V3Te2Se (P-6m2)

The formula and the starting structure were drawn at random, so another structure may well be more stable.

PBEsol: plane-wave DFT (VASP), gave the structure
r2SCAN: meta-GGA DFT (VASP), at the PBEsol geometry

Computing times, on virtual CPUs of a shared server
Method | k-points | One run
PBEsol (VASP) | 12×12×4 | 3.1 min on 2 CPUs
r2SCAN (VASP) | 12×12×4 | 6.4 min on 6 CPUs
One run is the wall time to compute the 6-atom cell from scratch, at fixed geometry with those k-points, plus any analysis of its bands, orbitals and charges, which differs between methods.

A machine-learned potential finds that this structure, once disturbed, distorts and gains at least 74 meV per atom. The density of states is a broadened average over interpolated bands, and can be 20% or more from the value at the Fermi level itself. Bulk V3Te2Se was computed with parallel spins. At its relaxed geometry under PBEsol, one antiparallel start ends about 30 meV per magnetic atom higher, and no other order was tried.

The crystal is hexagonal (P-6m2). Its primitive cell in JSON:
{"lattice_angstrom": [[3.5139, 0.0, 0.0], [-1.757, 3.0431, 0.0], [0.0, 0.0, 10.4538]], "species": ["V", "V", "V", "Se", "Te", "Te"], "fractional": [[0.3333, 0.6667, 0.1387], [0.0, 0.0, 0.5], [0.3333, 0.6667, 0.8613], [0.0, 0.0, 0.0], [0.6667, 0.3333, 0.3271], [0.6667, 0.3333, 0.6729]]}

Method | Formation energy (eV/atom) | Spin moment per atom (μB) | Volume per atom (Å³) | Density of states at E_F (states/eV per atom)
PBEsol | −0.095 | 0.88 | 18.63 | 0.90
r2SCAN | n/a | 1.37 | n/a | 0.72

It has no band gap in PBEsol, and the states at the Fermi level are mainly V d. The machine-learned potential SevenNet-l3i5 has no result, as it relaxes the parent to another structure.